Relaxed surfaces of MnPb2O4 (P42/mbc)

Miller indices refer to the conventional cell with roughly a = 8.6 Å, c = 6.0 Å. A slab's termination, or an adsorbate's site, needn't be the most stable one. Unless it was free, the lattice is the bulk crystal's, which may come from another functional.

A (110) slab (8 Mn, 32 O and 16 Pb atoms), relaxed in r2SCAN+U:
56
Lattice="5.9104 0 0 0 12.1128 0 0 0 26.3111" pbc="T T F"
Pb 2.955 7.593 7.499
Pb 0 10.576 7.499
O 1.478 9.085 7.994
O 4.433 9.085 7.994
Pb 2.955 0.552 8.828
Pb 0 5.504 8.828
O 2.955 2.945 9.162
O 0 3.111 9.162
O 2.955 7.786 9.79
O 0 10.383 9.79
Mn 1.478 9.085 9.937
Mn 4.433 9.085 9.937
O 0 7.856 9.991
O 2.955 10.313 9.991
O 1.519 1.12 10.339
O 4.391 1.12 10.339
O 1.436 4.936 10.339
O 4.474 4.936 10.339
Mn 1.478 3.028 10.364
Mn 4.433 3.028 10.364
Pb 0 0.043 11.412
Pb 2.955 6.013 11.412
O 0 2.856 11.665
O 2.955 3.2 11.665
O 1.478 9.085 11.8
O 4.433 9.085 11.8
Pb 0 7.849 12.86
Pb 2.955 10.32 12.86
Pb 2.955 1.793 13.451
Pb 0 4.264 13.451
O 1.478 3.028 14.511
O 4.433 3.028 14.511
O 2.955 8.912 14.646
O 0 9.257 14.646
Pb 2.955 6.1 14.899
Pb 0 12.07 14.899
Mn 1.478 9.085 15.947
Mn 4.433 9.085 15.947
O 1.436 7.177 15.972
O 4.474 7.177 15.972
O 1.519 10.992 15.972
O 4.391 10.992 15.972
O 2.955 1.8 16.32
O 0 4.256 16.32
Mn 1.478 3.028 16.374
Mn 4.433 3.028 16.374
O 0 1.73 16.521
O 2.955 4.327 16.521
O 0 9.002 17.149
O 2.955 9.168 17.149
Pb 0 6.608 17.483
Pb 2.955 11.561 17.483
O 1.478 3.028 18.317
O 4.433 3.028 18.317
Pb 0 1.537 18.812
Pb 2.955 4.52 18.812

A (100) slab (8 Mn, 32 O and 16 Pb atoms), relaxed in r2SCAN+U:
56
Lattice="5.9104 0 0 0 8.5651 0 0 0 33.1398" pbc="T T F"
Pb 2.955 4.224 7.503
O 1.523 3.156 8.726
O 4.387 3.156 8.726
Pb 0 1.686 9.081
O 2.955 5.258 9.482
O 0 5.262 9.577
Mn 1.48 4.306 10.28
Mn 4.43 4.306 10.28
O 0 3.124 10.92
O 2.955 3.364 11.151
Pb 0 7.076 11.275
Pb 2.955 1.059 11.464
O 1.414 5.463 11.745
O 4.497 5.463 11.745
O 1.486 1.241 13.051
O 4.424 1.241 13.051
Pb 0 2.822 13.264
Pb 2.955 5.416 13.273
O 2.955 7.682 13.457
O 0 7.529 13.622
Mn 1.472 8.483 14.416
Mn 4.439 8.483 14.416
O 0 0.908 15.217
O 2.955 0.718 15.396
Pb 0 5.542 15.623
Pb 2.955 2.988 15.794
O 1.474 7.134 15.761
O 4.436 7.134 15.761
O 1.474 2.852 17.384
O 4.436 2.852 17.384
Pb 2.955 7.27 17.352
Pb 0 1.259 17.523
O 2.955 5.001 17.75
O 0 5.191 17.929
Mn 1.472 4.2 18.73
Mn 4.439 4.2 18.73
O 0 3.246 19.524
O 2.955 3.399 19.689
Pb 2.955 1.133 19.873
Pb 0 7.104 19.882
O 1.486 5.523 20.095
O 4.424 5.523 20.095
O 1.414 1.181 21.401
O 4.497 1.181 21.401
Pb 2.955 5.341 21.681
Pb 0 2.793 21.871
O 2.955 7.646 21.995
O 0 7.406 22.226
Mn 1.48 0.023 22.867
Mn 4.43 0.023 22.867
O 0 0.979 23.569
O 2.955 0.975 23.664
Pb 0 5.968 24.065
O 1.523 7.438 24.42
O 4.387 7.438 24.42
Pb 2.955 8.506 25.643

A (201) slab (12 Mn, 48 O and 24 Pb atoms), relaxed in r2SCAN+U:
84
Lattice="8.5651 0 0 0 14.5976 0 0 0 25.2679" pbc="T T F"
O 7.935 1.109 7.387
O 4.914 8.407 7.387
Pb 6.338 2.489 7.966
Pb 6.51 9.788 7.966
Pb 6.826 6.274 8.579
Pb 6.022 13.573 8.579
Pb 2.657 5.342 8.821
Pb 1.627 12.641 8.82
O 2.003 0.197 8.878
Mn 0.281 0.929 8.878
O 1.052 2.648 8.86
O 7.34 4.156 8.943
O 2.28 7.496 8.878
Mn 4.002 8.228 8.878
O 3.232 9.947 8.86
O 5.508 11.455 8.943
O 4.658 6.488 9.348
O 8.19 13.787 9.346
O 7.463 1.786 9.888
O 5.385 9.085 9.888
Mn 0.032 3.394 10.195
Mn 4.251 10.693 10.195
Pb 3.053 1.688 10.255
Pb 1.23 8.987 10.255
O 0.999 5.02 10.358
O 3.284 12.319 10.358
O 7.378 6.664 10.63
O 5.47 13.963 10.63
O 1.153 2.327 11.34
O 3.13 9.626 11.34
Pb 7.087 0.372 11.804
Pb 5.388 3.978 11.794
O 7.665 4.126 11.754
Mn 0.021 5.811 11.816
Pb 5.761 7.67 11.803
Pb 7.46 11.277 11.794
O 5.183 11.425 11.754
Mn 4.261 13.109 11.816
O 3.263 0.177 12.014
O 1.02 7.476 12.014
O 5.47 1.818 12.211
O 7.378 9.117 12.211
O 1.187 5.002 13.057
O 3.095 12.301 13.056
O 7.545 6.643 13.254
O 5.302 13.942 13.254
Mn 4.304 1.009 13.452
O 3.382 2.694 13.514
Pb 1.105 2.842 13.474
Pb 2.804 6.448 13.464
Mn 8.544 8.308 13.452
O 0.901 9.993 13.514
Pb 3.177 10.14 13.474
Pb 1.478 13.747 13.464
O 5.436 4.493 13.928
O 7.412 11.792 13.928
O 3.095 0.156 14.638
O 1.187 7.454 14.638
O 5.281 1.8 14.91
O 7.566 9.099 14.91
Pb 7.335 5.132 15.013
Pb 5.512 12.431 15.013
Mn 4.314 3.426 15.073
Mn 8.533 10.724 15.073
O 3.18 5.033 15.38
O 1.102 12.333 15.38
O 0.375 0.332 15.922
O 3.907 7.631 15.919
O 3.057 2.664 16.325
O 1.225 9.963 16.325
Pb 6.938 1.477 16.448
O 5.334 4.172 16.408
Mn 4.563 5.891 16.389
O 6.285 6.623 16.39
Pb 5.908 8.776 16.447
O 7.513 11.471 16.408
Mn 8.284 13.19 16.39
O 6.562 13.921 16.39
Pb 2.543 0.546 16.689
Pb 1.74 7.845 16.689
Pb 2.055 4.331 17.302
Pb 2.227 11.63 17.302
O 3.651 5.712 17.88
O 0.631 13.01 17.881

A (111) slab (12 Mn, 48 O and 24 Pb atoms), relaxed in r2SCAN+U:
84
Lattice="10.4064 0 0 3.3568 9.8501 0 0 0 27.6518" pbc="T T F"
O 10.551 4.503 7.367
Pb 10.062 2.382 7.569
Pb 10.79 8.428 7.585
O 8.757 7.79 7.946
O 3.859 1.028 8.493
Pb 7.815 5.92 8.608
O 11.75 6.69 8.664
O 6.339 8.276 8.841
Mn 7.915 9.289 8.834
Mn 11.301 4.874 8.934
Pb 3.714 6.304 8.882
O 6.389 0.076 8.978
O 8.65 2.573 9.25
Pb 6.45 2.268 9.521
O 11.179 2.967 9.456
O 9.746 5.078 9.86
O 2.483 4.906 10.022
Pb 2.809 1.854 10.281
O 7.332 6.718 10.598
Mn 9.645 3.317 10.708
Mn 6.142 8.217 10.668
O 7.647 9.414 10.652
O 5.068 9.814 10.697
O 4.548 7.122 10.786
Pb 13.334 9.507 10.754
O 6.842 1.409 11.487
O 9.622 1.709 11.749
O 8.071 3.678 11.661
Pb 11.717 6.077 11.688
Pb 9.732 9.146 11.752
O 10.822 4.07 11.997
Pb 7.795 5.819 12.519
O 6.076 8.01 12.616
Mn 4.5 6.967 12.737
O 3.273 8.445 12.653
Mn 8.017 2.097 12.79
O 5.653 5.454 12.79
Pb 4.65 3.525 13
O 3.069 5.661 13.017
O 5.304 0.002 13.551
O 7.888 0.379 13.679
Pb 11.277 2.845 13.751
Pb 3.158 0.038 13.901
O 6.547 2.504 13.973
O 9.131 2.881 14.101
O 4.317 7.072 14.635
Pb 13.142 9.208 14.652
Mn 6.418 0.786 14.862
Mn 2.886 5.767 14.914
O 12.138 7.28 14.862
O 4.113 4.289 14.999
O 11.716 4.723 15.036
Pb 9.997 6.914 15.133
O 6.97 8.663 15.655
O 4.813 1.175 15.903
Pb 8.06 3.587 15.9
Pb 6.075 6.657 15.964
O 9.72 9.055 15.991
O 7.593 1.474 16.165
Pb 4.458 3.227 16.898
O 2.837 5.611 16.866
Mn 8.146 9.417 16.944
O 2.318 2.919 16.955
O 10.145 3.319 17
Mn 11.65 4.517 16.984
O 10.46 6.016 17.054
Pb 1.219 1.029 17.37
O 4.903 7.828 17.63
O 8.045 7.655 17.792
Pb 7.985 0.615 18.131
O 6.612 9.766 18.196
O 5.785 0.31 18.402
O 8.046 2.807 18.673
Mn 6.49 7.859 18.718
Mn 9.877 3.444 18.818
O 11.453 4.457 18.811
Pb 3.671 6.429 18.77
O 6.042 6.043 18.988
Pb 9.977 6.813 19.044
O 10.576 1.855 19.159
O 9.034 4.943 19.706
Pb 4.373 0.501 20.083
Pb 7.002 4.305 20.066
O 7.241 8.231 20.285

A (102) slab (16 Mn, 64 O and 32 Pb atoms), relaxed in r2SCAN+U:
112
Lattice="8.5651 0 0 0 18.1211 0 0 0 25.0758" pbc="T T F"
Pb 5.363 2.375 6.531
Pb 1.666 12.325 6.576
O 7.518 7.55 6.987
O 7.703 16.653 6.959
O 3.356 2.321 7.466
O 0.872 5.384 7.531
O 3.047 11.262 7.722
Mn 0.254 15.532 7.74
O 1.553 14.087 7.754
Pb 3.215 8.943 7.853
Mn 8.506 6.666 8.009
Pb 7.352 9.675 8.014
Pb 1.455 0.782 8.073
O 5.517 1.019 8.294
O 5.565 3.527 8.417
O 5.225 9.806 8.413
Pb 5.977 16.845 8.352
O 5.358 12.588 8.538
O 0.902 7.795 8.897
O 1.254 16.762 8.86
Mn 4.276 2.206 9.094
Pb 5.085 5.467 9.242
Mn 4.315 11.306 9.244
O 7.69 15.144 9.344
O 7.622 6.14 9.419
Pb 3.098 14.658 9.392
O 2.997 0.904 9.56
Pb 1.178 4.205 9.647
O 3.14 9.77 9.855
Pb 7.068 12.947 9.863
O 7.359 17.619 9.878
O 3.397 3.761 10.006
O 7.388 8.809 10.021
O 3.279 12.546 10.305
Mn 0.135 16.4 10.436
Pb 7.306 1.555 10.62
Mn 8.549 7.44 10.597
O 5.054 2.005 10.852
O 1.243 6.006 10.917
Pb 1.489 10.752 10.878
O 5.317 11.161 10.857
O 1.472 15.092 10.854
O 5.436 4.761 11.264
Pb 5.577 8.905 11.313
O 5.641 13.661 11.373
O 0.891 17.823 11.471
Pb 3.122 0.141 11.618
O 0.93 8.582 11.723
Mn 4.167 3.412 11.763
Mn 4.314 12.402 11.945
O 7.514 7.124 12.118
O 7.848 16.024 12.116
O 2.763 2.224 12.182
Pb 5.558 15.68 12.233
Pb 2.776 6.822 12.32
O 2.98 11.134 12.46
O 7.263 0.629 12.616
Pb 7.059 4.941 12.755
Pb 1.276 14.205 12.842
O 7.045 9.539 12.894
O 3.232 4.639 12.958
O 3.566 13.86 12.96
Mn 0.032 17.482 13.131
Mn 8.449 8.351 13.312
O 5.213 3.181 13.352
Pb 7.404 11.622 13.457
O 5.173 12.061 13.605
O 1.359 16.223 13.703
Pb 1.295 2.858 13.763
O 1.153 7.002 13.811
O 1.035 0.602 14.219
Pb 5.771 1.012 14.198
O 5.527 5.757 14.159
O 0.772 9.758 14.223
O 5.754 14.794 14.221
Mn 4.267 4.324 14.479
Pb 3.024 10.209 14.457
Mn 4.417 13.485 14.64
O 7.562 17.338 14.771
O 3.106 2.954 15.055
O 7.68 8.002 15.07
O 7.423 1.993 15.22
O 3.075 12.267 15.197
Pb 2.786 16.938 15.213
Pb 5.461 7.558 15.428
O 7.28 10.859 15.516
O 3.34 5.624 15.656
O 3.407 14.741 15.732
Pb 7.382 15.226 15.682
Mn 0.033 0.457 15.832
Pb 0.804 6.296 15.833
Mn 8.559 9.557 15.981
O 5.185 3.968 16.178
O 5.536 13.122 16.215
O 1.076 17.297 16.538
O 0.943 1.957 16.663
O 1.284 8.236 16.658
Pb 1.695 13.04 16.725
O 1.237 10.744 16.78
Pb 5.739 10.98 17.003
Pb 3.069 2.09 17.063
Mn 4.225 5.098 17.066
Pb 7.497 2.821 17.223
Mn 4.539 14.352 17.335
O 5.837 15.797 17.321
O 7.329 0.502 17.353
O 5.156 6.38 17.544
O 7.64 9.443 17.61
O 3.237 4.215 18.088
O 3.422 13.231 18.117
Pb 1.083 9.389 18.544
Pb 5.952 17.558 18.501

A (112) slab (16 Mn, 64 O and 32 Pb atoms), relaxed in r2SCAN+U with the first 40 atoms held:
112
Lattice="12.1128 0 0 0 13.4779 0 0 0 25.1466" pbc="T T F"
O 1.126 0.518 11.245
Mn 3.028 0.518 11.245
O 4.93 0.518 11.245
Mn 9.085 0.518 11.245
Pb 1.793 3.987 11.197
Mn 3.028 7.257 11.245
O 7.183 7.257 11.245
Mn 9.085 7.257 11.245
O 10.987 7.257 11.245
Pb 10.32 10.726 11.197
Pb 10.32 3.788 11.294
Pb 1.793 10.527 11.294
O 3.146 2.295 12.023
Pb 5.946 2.276 12.032
Pb 6.167 9.015 12.032
O 8.967 9.034 12.023
O 3.028 5.548 12.079
O 9.085 12.287 12.079
O 10.34 1.272 12.522
O 1.773 8.011 12.522
O 7.829 1.061 12.625
O 4.284 7.8 12.625
O 2.911 0.038 13.124
Pb 0.111 0.056 13.115
O 9.085 3.524 13.067
O 9.202 6.777 13.124
Pb 12.002 6.795 13.115
O 3.028 10.263 13.067
O 1.126 1.814 13.901
Mn 3.028 1.814 13.901
O 4.93 1.814 13.901
Mn 9.085 1.814 13.901
Pb 7.85 5.084 13.95
Pb 4.263 5.283 13.853
Mn 3.028 8.553 13.901
O 7.183 8.553 13.901
Mn 9.085 8.553 13.901
O 10.987 8.553 13.901
Pb 4.263 11.823 13.95
Pb 7.85 12.022 13.853
Pb 11.677 4.707 6.909
Pb 0.436 11.446 6.909
O 9.832 0.501 7.771
O 2.281 7.24 7.771
O 10.959 6.529 7.898
O 1.154 13.268 7.898
Pb 3.098 2.753 7.969
O 1.472 4.572 8.015
Pb 9.015 9.491 7.969
O 10.641 11.311 8.015
O 7.73 5.81 8.224
O 4.383 12.549 8.224
Pb 8.507 2.25 8.287
Pb 3.606 8.989 8.287
O 10.018 4.154 8.406
O 2.095 10.893 8.406
Mn 2.653 5.841 8.824
Mn 9.392 5.893 8.772
Mn 2.721 12.632 8.772
Mn 9.46 12.58 8.824
Pb 0.044 1.149 9.326
Pb 12.069 7.888 9.326
O 2.878 1.018 9.417
O 9.235 7.757 9.417
O 3.428 4.192 9.538
O 8.684 10.931 9.538
O 8.026 0.008 9.719
O 4.087 6.747 9.719
Pb 6.346 5.581 10.01
Pb 5.767 12.32 10.01
O 1.595 6.441 10.175
O 10.518 13.18 10.175
O 9.133 2.188 10.381
O 2.98 8.927 10.381
O 8.935 5.48 10.537
O 3.177 12.219 10.537
O 2.879 3.591 14.61
O 9.234 10.33 14.61
O 9.036 0.145 14.765
O 3.077 6.884 14.765
O 7.652 2.631 14.971
O 4.461 9.37 14.971
Pb 0.289 3.491 15.136
Pb 11.824 10.23 15.136
O 10.143 2.325 15.428
O 1.97 9.064 15.428
O 9.485 4.88 15.608
O 2.628 11.619 15.608
O 3.178 1.314 15.73
O 8.934 8.053 15.73
Pb 6.012 1.184 15.821
Pb 6.1 7.923 15.821
Mn 8.709 3.231 16.323
Mn 3.403 9.97 16.323
Mn 3.336 3.179 16.375
Mn 8.777 9.918 16.375
O 3.961 4.918 16.741
O 8.152 11.656 16.741
Pb 9.662 0.083 16.86
O 1.674 3.262 16.922
Pb 2.45 6.822 16.86
O 10.439 10 16.922
O 7.528 4.499 17.132
O 4.585 11.238 17.132
O 4.902 2.542 17.249
Pb 9.154 6.319 17.177
O 7.211 9.281 17.249
Pb 2.959 13.058 17.177
O 8.337 1.831 17.376
O 3.775 8.57 17.376
Pb 5.62 4.365 18.238
Pb 6.492 11.104 18.238

A (101) slab (12 Mn, 48 O and 24 Pb atoms), relaxed in r2SCAN+U:
84
Lattice="8.5651 0 0 0 10.4064 0 0 0 28.1092" pbc="T T F"
O 4.751 3.183 7.161
O 7.175 8.555 7.271
Pb 6.925 0.278 7.481
Pb 3.301 5.498 7.539
Pb 2.678 9.812 7.61
O 7.562 6.07 7.862
O 2.268 1.47 8.187
Pb 6.686 4.062 8.225
Mn 8.362 7.597 8.182
O 4.697 0.538 8.307
Mn 3.966 2.242 8.417
O 1.592 6.661 8.479
O 0.834 9.271 8.74
O 2.955 3.87 8.977
O 5.112 5.314 9.308
O 7.347 0.175 9.629
O 5.151 2.742 9.797
Pb 5.377 7.474 9.808
Pb 1.04 2.373 9.905
O 7.683 7.791 9.886
Mn 0.044 9.41 10.445
Mn 4.061 4.162 10.513
Pb 1.106 6.071 10.564
Pb 5.696 0.718 10.965
O 1.032 0.466 11.169
O 2.838 2.918 11.241
O 3.294 5.77 11.17
O 1.257 8.178 11.241
O 5.502 6.994 11.947
O 7.316 1.819 12.007
O 5.029 4.268 12.15
O 7.609 9.618 12.104
Pb 2.932 9.165 12.215
Pb 7.332 3.955 12.452
Mn 0.037 0.688 12.836
Mn 4.215 5.874 12.849
Pb 7.162 7.622 13.263
Pb 3.054 2.594 13.384
O 0.791 2.333 13.542
O 1.444 10.042 13.58
O 2.938 4.761 13.693
O 3.279 7.368 13.659
O 5.286 6.059 14.45
O 5.627 8.666 14.416
O 7.121 3.386 14.529
O 7.774 0.688 14.567
Pb 5.512 0.427 14.725
Pb 1.403 5.805 14.847
Mn 8.528 2.333 15.273
Mn 4.35 7.553 15.26
Pb 1.234 9.472 15.658
Pb 5.633 4.262 15.894
O 0.956 3.809 16.005
O 3.536 9.159 15.96
O 1.249 1.202 16.102
O 3.063 6.434 16.163
O 5.727 0.102 16.868
O 7.533 2.555 16.941
O 7.308 5.249 16.868
O 5.271 7.657 16.939
Pb 2.869 2.303 17.144
Pb 7.46 7.356 17.545
Mn 4.504 9.265 17.597
Mn 8.521 4.018 17.664
Pb 7.525 0.648 18.204
O 0.882 5.637 18.223
O 3.414 0.279 18.312
Pb 3.188 5.953 18.301
O 1.218 2.846 18.481
O 3.453 8.113 18.801
O 5.61 9.557 19.132
O 7.731 4.156 19.37
O 6.973 6.767 19.63
Mn 4.599 0.779 19.692
O 3.868 2.483 19.802
O 6.297 1.551 19.923
Mn 0.203 5.831 19.927
Pb 1.879 9.366 19.884
O 1.003 7.357 20.247
Pb 5.887 3.616 20.499
Pb 1.64 2.743 20.628
Pb 5.264 7.929 20.57
O 1.39 4.872 20.838
O 3.814 10.244 20.948

A (001) slab (8 Mn, 32 O and 16 Pb atoms), relaxed in r2SCAN+U:
56
Lattice="8.5651 0 0 0 8.5651 0 0 0 26.2408" pbc="T T F"
O 1.265 3.213 6.907
O 7.3 5.352 6.907
Mn 0 4.283 7.509
Pb 5.787 1.062 7.952
Pb 2.778 7.503 7.952
Pb 2.777 3.259 8.477
Pb 5.788 5.306 8.477
O 3.504 0.991 8.683
O 5.061 7.574 8.683
O 7.584 3.459 8.789
O 0.982 5.106 8.789
O 5.81 1.135 10.108
O 2.755 7.43 10.108
Mn 4.283 0 10.238
O 1.387 2.977 10.15
Mn 0 4.283 10.232
O 7.178 5.588 10.15
Pb 5.518 2.858 11.512
Pb 3.047 5.707 11.512
O 3.523 1.003 11.634
Pb 1.185 1.362 11.589
Pb 7.381 7.203 11.589
O 5.042 7.562 11.634
O 7.775 3.302 11.689
O 0.79 5.263 11.689
Mn 4.283 0 13.108
O 5.64 1.35 13.091
O 1.35 2.924 13.149
Mn 0 4.283 13.132
O 7.215 5.641 13.149
O 2.925 7.215 13.091
O 3.302 0.79 14.552
Pb 7.203 1.185 14.649
O 7.562 3.523 14.607
O 1.003 5.042 14.607
Pb 1.362 7.38 14.649
O 5.264 7.775 14.552
Pb 2.858 3.046 14.727
Pb 5.707 5.519 14.727
Mn 4.283 0 16.007
Mn 0 4.283 16.001
O 5.589 1.386 16.09
O 1.135 2.755 16.132
O 7.43 5.811 16.132
O 2.976 7.179 16.09
O 3.459 0.982 17.451
O 5.106 7.583 17.451
O 7.574 3.504 17.558
O 0.991 5.061 17.558
Pb 5.306 2.777 17.762
Pb 3.259 5.788 17.762
Pb 1.063 2.778 18.287
Pb 7.503 5.787 18.287
Mn 4.283 0 18.731
O 5.351 1.266 19.333
O 3.214 7.299 19.333
